Relaxed structures: amorphous Hf73Lu16Si11 oxide

A learned potential made each cell by melting and quenching, and DFT then relaxed it at 0 K.

A cell of the glass, with its volume free (Hf25Lu6O67Si4), relaxed in r2SCAN+rVV10:
102
Lattice="10.9462 0 0 0 10.9462 0 0 0 10.9462" pbc="T T T"
O 6.662 6.624 0.239
O 5.221 8.799 0.173
O 1.709 1.475 0.494
Lu 3.151 7.923 0.516
O 7.043 10.441 0.486
Hf 8.828 0.324 0.592
O 9.465 5.374 0.846
Hf 1.244 3.414 0.929
O 10.77 7.692 1.046
O 3.319 3.294 1.166
O 3.463 10.414 1.151
O 5.156 1.382 1.411
O 7.651 1.899 1.386
O 10.276 2.783 1.649
Hf 8.48 3.782 1.774
O 5.793 4.591 1.765
O 7.89 8.036 1.846
Hf 5.408 10.222 1.761
O 4.184 6.571 1.95
Hf 0.66 9.419 1.971
O 10.07 10.936 2.058
Hf 3.111 1.291 2.153
O 1.65 4.95 2.225
Hf 6.288 6.783 2.361
Hf 9.572 6.897 2.359
O 2.203 8.291 2.444
Hf 3.821 4.612 2.579
O 1.51 0.077 2.942
O 1.631 2.587 2.969
Hf 6.293 1.934 3.139
O 7.907 5.74 3.136
O 5.391 8.688 3.083
O 6.806 10.919 3.133
Hf 10.926 1.392 3.276
O 10.262 8.594 3.389
O 4.443 2.892 3.614
O 7.978 3.01 3.581
O 4.311 0.348 3.67
O 10.291 5.597 3.797
Lu 3.52 7.643 3.944
Hf 0.974 4.354 4.142
O 5.449 6.332 4.221
O 2.991 5.508 4.331
O 10.562 2.923 4.585
O 10.028 0.471 4.876
Hf 5.92 10.249 4.957
O 6.31 1.478 5.144
Hf 9.548 9.405 5.101
O 2.392 3.254 5.317
Hf 8.626 5.635 5.254
Hf 3.901 1.729 5.398
O 2.211 0.605 5.627
Lu 8.468 2.398 5.622
O 7.692 9.791 5.584
Si 5.728 6.903 5.744
O 2.302 7.963 5.733
O 4.994 8.385 5.732
O 7.159 4.26 5.786
O 9.737 7.379 5.774
O 1.012 5.391 6.043
O 7.291 6.932 6.001
Hf 3.141 4.818 6.28
O 0.147 9.568 6.32
O 4.606 0.01 6.384
O 9.558 4.367 6.518
Hf 0.609 7.476 6.636
Hf 0.584 0.798 6.748
O 4.425 3.244 6.745
O 4.938 5.838 6.736
Lu 2.983 9.655 6.974
O 9.588 1.351 7.386
O 1.019 2.582 7.537
Hf 6.125 4.088 7.484
Hf 0.228 4.332 7.749
O 7.448 2.566 7.808
O 2.314 5.396 8.074
O 1.68 10.941 8.181
O 1 8.306 8.33
Si 8.843 2.183 8.545
O 10.563 6.002 8.774
O 6.963 5.36 8.853
O 6.53 9.07 8.996
O 9.654 3.516 9.061
O 3.677 9.048 9.052
O 5.317 3.371 9.418
Si 5.124 9.557 9.582
O 4.873 0.22 9.744
Si 2.358 5.526 9.695
O 8.442 1.315 9.831
Hf 8.785 5.327 9.81
O 8.877 7.335 9.78
Hf 10.877 7.973 9.965
Lu 2.515 0.042 10.095
O 1.444 4.225 10.066
O 3.87 5.735 10.259
O 1.653 6.807 10.382
Lu 6.249 1.752 10.451
Hf 5.715 4.942 10.616
O 9.395 9.603 10.572
Hf 7.537 8.478 10.672
O 7.573 3.911 10.873
O 1.28 9.419 10.934

A cell of the glass, with its volume free (Hf26Lu6O67Si3), relaxed in r2SCAN+rVV10:
102
Lattice="10.9386 0 0 0 10.9386 0 0 0 10.9386" pbc="T T T"
O 10.166 5.455 0.341
Lu 6.598 6.421 0.426
Si 9.886 7.076 0.423
O 9.614 2.824 0.484
O 4.268 2.384 0.6
Lu 0.739 9.557 0.694
O 1.361 3.999 0.813
O 10.197 0.274 1.011
O 6.427 4.08 1.011
O 8.427 7.323 0.981
O 4.851 7.628 0.974
O 7.232 0.415 1.152
Hf 7.747 2.508 1.294
Hf 1.965 6.099 1.406
O 0.158 7.583 1.425
O 4.188 10.264 1.711
O 1.807 0.3 1.804
Lu 2.441 2.355 1.762
O 3.741 5.356 1.914
Hf 10.504 4.062 2.025
O 2.535 7.833 2.523
O 6.32 6.071 2.571
Hf 5.877 10.931 2.582
Hf 5.201 4.122 2.738
O 8.675 4.455 2.697
O 6.22 2.187 2.801
O 0.669 5.536 2.848
O 0.544 2.535 2.851
Hf 10.687 0.72 2.959
O 8.815 1.786 3.048
Hf 4.59 7.159 2.968
O 6.084 8.991 3.004
O 0.364 9.713 3.058
Hf 2.698 10.01 3.289
O 3.691 2.849 3.425
Lu 0.518 7.613 3.741
Hf 7.848 5.852 3.908
O 9.381 7.296 4.199
O 4.432 10.906 4.221
O 4.504 5.465 4.284
O 1.961 0.699 4.38
O 6.639 4.199 4.449
O 6.986 0.167 4.499
O 4.08 8.324 4.5
Hf 7.324 2.185 4.568
O 6.812 7.371 4.978
O 1.779 9.139 5.008
Hf 5.958 9.265 5.019
O 10.415 0.937 5.061
Hf 3.706 1.733 5.151
O 1.628 6.546 5.363
O 5.574 2.277 5.625
O 0.013 3.83 5.714
O 8.439 5.583 5.916
Si 10.383 2.355 5.98
Hf 4.951 4.573 6.036
Hf 8.684 7.689 6.057
Hf 1.161 10.795 6.14
O 8.721 2.312 6.219
O 3.322 3.418 6.35
Hf 2.984 7.965 6.313
O 7.583 9.335 6.356
O 4.828 9.025 6.702
O 2.792 0.937 6.821
Hf 0.659 5.545 6.776
O 4.141 6.194 6.917
Lu 8.56 0.181 7.045
O 10.312 9.811 6.963
O 10.345 7.193 7.063
O 0.38 1.678 7.165
O 2.002 9.47 7.44
O 6.36 4.303 7.642
Hf 8.145 5.304 7.929
O 1.727 7.09 7.874
O 7.578 7.227 7.884
Hf 2.263 2.437 8.092
O 6.669 10.749 8.09
O 1.822 4.501 8.209
Hf 6.206 8.745 8.159
O 10.107 4.903 8.315
Hf 0.39 8.626 8.384
O 4.348 2.645 8.924
Lu 3.406 6.248 9.002
O 8.855 0.622 9.146
O 4.519 8.078 9.058
O 0.59 2.646 9.444
O 0.326 10.348 9.605
Hf 5.964 3.839 9.696
O 2.509 1.251 9.811
O 7.577 5.11 9.819
Hf 0.452 4.568 9.882
Hf 7.039 0.152 10.041
O 10.285 7.835 9.972
O 4.921 0.205 10.14
Hf 10.445 1.131 10.173
Si 4.038 1.573 10.164
O 4.895 5.375 10.171
O 6.575 9.097 10.174
O 7.006 2.19 10.28
O 1.764 6.063 10.374
O 2.418 8.792 10.626
Hf 4.291 9.168 10.812

A cell of the glass, with its volume free (Hf25Lu4O66Si5), relaxed in r2SCAN+rVV10:
100
Lattice="10.9959 0 0 0 10.9959 0 0 0 10.9959" pbc="T T T"
O 8.815 1.669 0.222
O 4.078 8.349 0.212
O 10.804 9.06 0.216
O 5.495 10.792 0.331
O 10.336 6.364 0.536
O 7.696 4.503 0.678
Hf 0.948 5.091 0.708
O 5.084 4.706 0.781
Hf 9.59 10.699 0.809
O 0.426 0.875 0.968
O 3.956 2.137 1.026
O 6.719 1.874 1.594
O 8.291 9.294 1.556
O 3.104 6.045 1.704
O 6.172 7.636 1.772
Hf 8.499 2.909 1.912
O 1.569 3.479 2.025
Hf 6.459 5.56 2.133
Hf 3.604 3.927 2.169
Lu 10.727 7.794 2.213
Hf 4.42 8.761 2.244
Hf 1.583 10.547 2.194
Hf 5.14 0.876 2.322
O 2.137 8.511 2.325
O 3.569 10.626 2.368
O 10.634 9.942 2.521
O 0.74 5.885 2.642
O 9.199 1.186 2.813
O 5.951 10.044 2.915
O 9.877 4.01 2.985
O 9.058 6.958 3.107
O 7.458 4.13 3.267
O 4.997 4.971 3.323
Hf 7.557 8.656 3.403
O 4.446 2.367 3.506
Hf 2.407 6.747 3.542
Hf 0.734 3.946 3.817
O 1.131 0.377 3.894
O 6.942 6.647 3.908
O 4.223 7.612 3.892
O 2.606 4.713 4.098
Hf 10.139 0.141 4.184
Hf 8.779 5.429 4.339
O 8.971 9.587 4.449
O 0.857 7.816 4.485
Lu 5.083 3.67 5.07
O 10.882 5.275 5.125
O 6.451 8.793 5.155
O 0.358 2.629 5.311
Hf 5.647 6.905 5.433
O 7.007 5.079 5.715
O 4.326 5.503 6.01
O 9.099 6.775 5.972
Hf 0.171 6.96 6.079
O 9.624 0.938 6.187
O 9.058 3.626 6.183
Si 10.21 2.455 6.402
O 5.282 0.184 6.505
O 6.623 2.748 6.452
O 4.293 8.327 6.57
Si 7.578 4.006 6.793
O 2.087 6.858 6.875
Hf 6.04 9.433 7.011
O 4.07 3.089 7.06
O 6.538 7.267 7.266
O 8.117 9.458 7.443
Hf 3.324 4.947 7.613
Si 3.155 7.89 7.638
Hf 5.415 1.646 7.71
Hf 8.434 7.534 7.736
O 10.548 2.49 8.017
O 10.585 7.653 7.956
O 1.543 4.186 8.122
Lu 9.091 0.159 8.284
O 7.623 4.567 8.301
O 7.224 1.107 8.54
O 2.717 9.157 8.527
O 3.739 6.752 8.657
Si 0.609 3.253 9.039
O 5.67 9.374 9.032
O 4.089 0.955 9.145
O 4.48 4.557 9.248
O 10.787 0.129 9.607
O 1.622 2.052 9.703
O 8.637 7.534 9.731
O 5.866 2.683 9.925
Hf 3.964 9.994 9.926
Hf 6.537 4.687 10.034
Hf 10.798 7.535 10.026
Hf 3.778 2.742 10.192
O 8.186 10.388 10.249
O 10.93 3.974 10.29
O 5.965 6.548 10.321
O 1.641 6.615 10.413
Si 1.034 0.676 10.452
Hf 6.964 1.044 10.623
Hf 3.827 6.243 10.699
Lu 6.949 8.535 10.805
O 2.723 4.31 10.938
O 2.287 10.743 10.885

A cell of the glass, with its volume free (Hf25Lu6O65Si3), relaxed in r2SCAN+rVV10:
99
Lattice="10.8141 0 0 0 10.8141 0 0 0 10.8141" pbc="T T T"
O 10.76 1.392 0.159
O 10.291 7.865 0.387
O 3.617 4.751 0.462
O 7.834 1.464 0.631
O 10.616 5.233 0.641
O 5.02 10.269 0.784
O 7.84 9.195 0.905
O 3.009 1.321 1.126
O 7.837 6.343 1.204
Hf 1.254 0.348 1.318
O 1.48 3.487 1.332
Hf 1.842 5.541 1.269
O 5.493 2.946 1.538
Lu 10.186 3.133 1.496
O 1.537 9.222 1.522
O 7.926 3.847 1.641
O 9.937 10.313 1.782
Hf 3.465 3.21 1.877
Hf 6.174 9.354 1.982
Hf 10.766 8.239 2.326
O 5.498 7.498 2.425
Hf 7.037 2.128 2.53
O 1.148 6.739 2.756
O 0.58 1.313 2.941
O 2.934 4.896 2.904
O 7.267 0.088 2.993
Hf 8.223 5.469 2.971
O 8.935 2.128 3.308
O 9.211 7.258 3.26
O 9.985 4.546 3.381
Hf 9.504 0.18 3.667
O 3.137 2.366 3.739
Si 5.514 7.53 4.067
O 5.634 9.208 4.147
O 10.69 9.341 4.134
O 5.929 1.938 4.183
O 6.988 6.864 4.537
O 7.674 4.254 4.561
Lu 1.662 5.467 4.557
Hf 1.476 1.676 4.773
O 4.288 6.927 4.881
Hf 9.509 3.252 5.02
O 8.358 9.883 4.984
Hf 6.449 0.047 5.07
O 2.067 10.628 5.059
Hf 8.963 7.878 5.153
O 10.252 1.285 5.286
Hf 4.381 2.828 5.348
O 0.696 3.617 5.295
O 0.193 7.197 5.438
O 3.474 4.592 5.721
Hf 0.991 9.132 5.965
O 4.898 0.823 6.138
O 2.736 2.109 6.35
O 7.601 1.054 6.476
Lu 7.03 5.18 6.479
O 8.821 6.397 6.504
O 2.837 8.565 6.463
O 5.71 3.457 6.732
O 1.691 5.87 6.755
O 9.807 8.851 6.827
O 6.735 9.466 6.804
Hf 3.677 6.667 6.87
O 8.989 3.652 6.981
Lu 3.182 10.806 7.091
O 5.776 6.826 7.237
Hf 8.539 10.292 7.377
O 0.989 10.619 7.374
Hf 10.702 6.57 7.461
Lu 2.078 3.836 7.629
Lu 6.008 1.72 7.868
O 0.158 2.644 8.178
O 0.899 7.982 8.311
Si 9.248 2.76 8.399
O 3.643 5.17 8.411
Hf 5.782 8.594 8.404
O 4.819 10.46 8.613
O 9.279 1.029 8.659
O 3.948 7.775 8.682
O 2.688 1.611 8.849
O 7.579 2.767 8.795
O 0.573 5.128 8.855
Hf 0.732 0.872 9.011
O 7.864 9.543 9.167
O 9.229 6.281 9.253
O 10.546 9.981 9.798
O 5.311 2.098 9.895
O 9.407 3.657 9.915
Si 10.175 5.106 9.917
O 6.094 4.994 9.955
Hf 4.397 6.093 9.967
O 6.168 7.587 10.09
O 2.168 10.36 10.138
Hf 1.217 8.525 10.189
Hf 4.012 0.625 10.278
Hf 6.8 3.347 10.607
Hf 8.149 7.493 10.587
O 2.429 6.976 10.769
Hf 8.927 10.712 10.756

A cell of the glass, with its volume free (Hf25Lu6O67Si4), relaxed in r2SCAN+rVV10:
102
Lattice="10.943 0 0 0 10.943 0 0 0 10.943" pbc="T T T"
O 1.983 7.072 0.026
Hf 7.564 2.822 0.421
Hf 9.997 10.275 0.422
O 3.533 0.096 0.574
Hf 8.767 6.014 0.574
O 0.93 9.378 0.567
O 5.74 1.692 0.716
Hf 0.099 2.883 0.723
O 7.068 7.198 0.821
O 4.066 8.454 0.802
O 9.567 8.071 0.917
O 0.372 0.866 0.951
O 3.947 5.229 1.137
O 1.98 2.821 1.589
Hf 5.844 5.668 1.619
Hf 0.561 7.413 1.586
O 6.201 9.804 1.698
Hf 2.221 0.824 1.839
O 7.76 4.568 1.774
O 10.252 5.703 1.834
O 9.035 10.444 2.193
O 7.54 2.077 2.347
Hf 6.012 0.74 2.455
Lu 7.905 8.522 2.506
O 10.115 2.851 2.569
Hf 4.354 8.87 2.723
O 4.149 1.599 2.804
Lu 3.628 3.744 2.835
O 1.702 6.181 2.803
O 5.624 7.321 2.941
O 2.634 10.112 3.024
O 0.288 8.563 3.169
O 8.192 6.499 3.331
O 5.482 4.799 3.353
Hf 9.006 1.147 3.455
Hf 9.009 4.593 3.455
O 1.747 1.252 3.887
O 5.067 10.363 3.98
O 7.301 0.466 4.227
Si 1.288 5.448 4.15
O 3.352 7.995 4.246
O 2.103 4.048 4.271
Hf 0.923 9.931 4.446
O 10.722 4.984 4.489
O 10.433 0.375 4.649
Hf 3.585 0.674 4.633
Hf 6.569 6.428 4.64
O 7.193 8.565 4.555
Lu 0.461 2.68 4.864
O 9.163 2.782 4.865
O 7.666 4.742 5.037
O 4.251 2.506 5.325
O 1.804 6.299 5.483
Si 3.311 7.02 5.476
Hf 6.614 10.051 5.655
O 2.436 10.439 5.742
O 4.683 6.203 5.75
O 0.336 8.876 6.064
O 4.875 0.363 6.404
O 7.033 6.961 6.536
Si 5.112 1.983 6.594
O 6.712 2.11 6.563
Hf 8.173 3.463 6.561
O 5.34 8.903 6.723
O 0.594 2.838 6.96
O 3.07 7.681 6.95
O 8.15 10.284 6.992
O 9.481 4.813 7.424
Hf 1.015 7.329 7.395
Hf 9.968 9.655 7.532
Lu 3.49 9.833 7.47
O 9.876 7.607 7.633
Hf 5.214 7.165 7.734
O 0.212 0.288 7.772
O 9.178 2.058 7.805
O 6.904 4.708 7.799
Si 10.819 1.829 7.991
O 4.567 2.393 8.042
Hf 8.26 6.416 7.996
O 1.271 5.659 8.478
O 1.444 8.748 8.66
Lu 7.821 0.642 8.948
O 4.244 5.67 8.899
Hf 5.484 4.023 9.108
Hf 10.683 4.515 9.073
O 6.772 7.367 9.057
O 4.245 8.425 9.153
O 3.085 10.935 9.193
O 6.728 2.417 9.501
O 0.185 2.459 9.477
O 9.323 9.916 9.469
O 5.933 10.73 9.565
O 9.47 6.091 9.678
Hf 4.499 1.235 10.018
O 3.847 3.304 10.211
Hf 2.801 5.275 10.389
Hf 2.618 9.133 10.389
Lu 5.901 8.782 10.542
O 9.349 3.879 10.81
O 0.993 4.499 10.76
O 6.427 4.647 10.773
O 8.75 1.138 10.897

A cell of the glass, with its volume free (Hf25Lu6O67Si4), relaxed in r2SCAN+rVV10:
102
Lattice="11.0147 0 0 0 11.0147 0 0 0 11.0147" pbc="T T T"
O 6.804 2.494 0.112
O 8.439 9.15 0.096
O 3.675 2.571 0.157
O 3.248 5.464 0.242
Hf 5.087 6.213 0.702
O 9.131 6.44 0.835
O 2.73 10.406 0.834
O 10.121 0.908 0.879
O 0.878 4.595 1.014
O 10.94 9.441 1.129
Hf 10.957 2.725 1.193
O 3.859 7.846 1.376
Hf 2.91 3.928 1.621
O 5.286 0.771 1.71
O 0.906 6.956 1.719
Hf 1.752 8.809 1.72
O 1.697 2.155 1.835
Hf 7.908 8.192 1.8
O 6.188 9.26 1.801
Hf 6.069 2.627 1.895
O 4.95 4.56 1.945
Hf 3.353 0.758 2.108
O 6.26 6.772 2.338
O 7.773 1.553 2.544
O 9.85 3.907 2.491
Hf 10.392 5.87 2.486
Hf 10.268 10.776 2.554
O 3.971 2.606 2.886
O 8.608 9.772 2.897
O 7.189 3.996 3.036
Hf 4.848 8.329 3.08
O 8.935 7.063 3.191
O 1.026 10.114 3.273
O 3.998 10.245 3.323
Lu 6.636 10.849 3.322
O 2.348 4.744 3.365
O 10.526 1.55 3.566
O 2.53 8.183 3.756
Hf 8.67 2.783 3.864
Hf 6.009 5.229 4.115
O 0.131 6.398 4.324
O 2.336 0.998 4.441
O 5.714 1.602 4.398
O 4.423 6.642 4.366
O 6.275 8.915 4.401
Hf 2.144 6.289 4.467
Hf 2.494 9.998 4.825
Hf 3.817 2.378 4.903
O 8.183 1.098 5.181
Hf 0.545 2.088 5.329
O 10.115 3.485 5.305
O 7.018 6.402 5.284
Lu 8.978 7.355 5.282
O 4.813 4.095 5.437
O 7.584 3.629 5.488
O 2.206 3.121 5.935
O 9.307 9.316 5.854
O 4.174 9.65 6.014
Lu 5.414 7.83 6.053
Hf 6.573 1.922 6.214
O 2.037 5.821 6.398
O 1.53 9.917 6.512
O 10.63 1.007 6.611
O 4.537 1.537 6.674
Hf 8.936 10.944 6.747
O 9.672 5.977 6.833
O 6.711 0.063 7.017
Hf 8.959 4.031 6.971
Lu 3.555 4.417 7.302
O 4.655 6.243 7.522
Hf 0.465 6.084 7.678
O 6.727 8.124 7.679
Hf 4.746 10.75 7.696
O 10.958 3.838 7.826
O 7.964 2.408 7.88
O 7.264 4.864 7.859
O 0.998 7.9 7.986
Si 1.648 9.401 8.062
O 3.262 9.331 8.444
O 2.456 2.758 8.681
Hf 6.257 6.366 8.676
O 8.826 10.289 8.687
O 4.968 3.184 8.827
Si 1.014 3.477 9.007
O 1.73 5.033 9.055
O 0.848 10.332 9.078
O 3.894 0.711 9.282
Hf 7.403 9.07 9.39
O 5.762 10.13 9.381
Hf 7.043 3.462 9.494
O 8.157 7.022 9.466
Si 3.8 2.27 9.582
O 10.666 6.266 9.715
O 8.781 4.446 10.03
O 0.303 2.75 10.22
O 6.081 5.129 10.314
Si 9.138 6.01 10.271
O 5.629 7.662 10.285
Lu 10.252 10.399 10.349
Lu 4.028 9.296 10.485
O 2.041 8.112 10.7
Hf 1.443 6.271 10.832
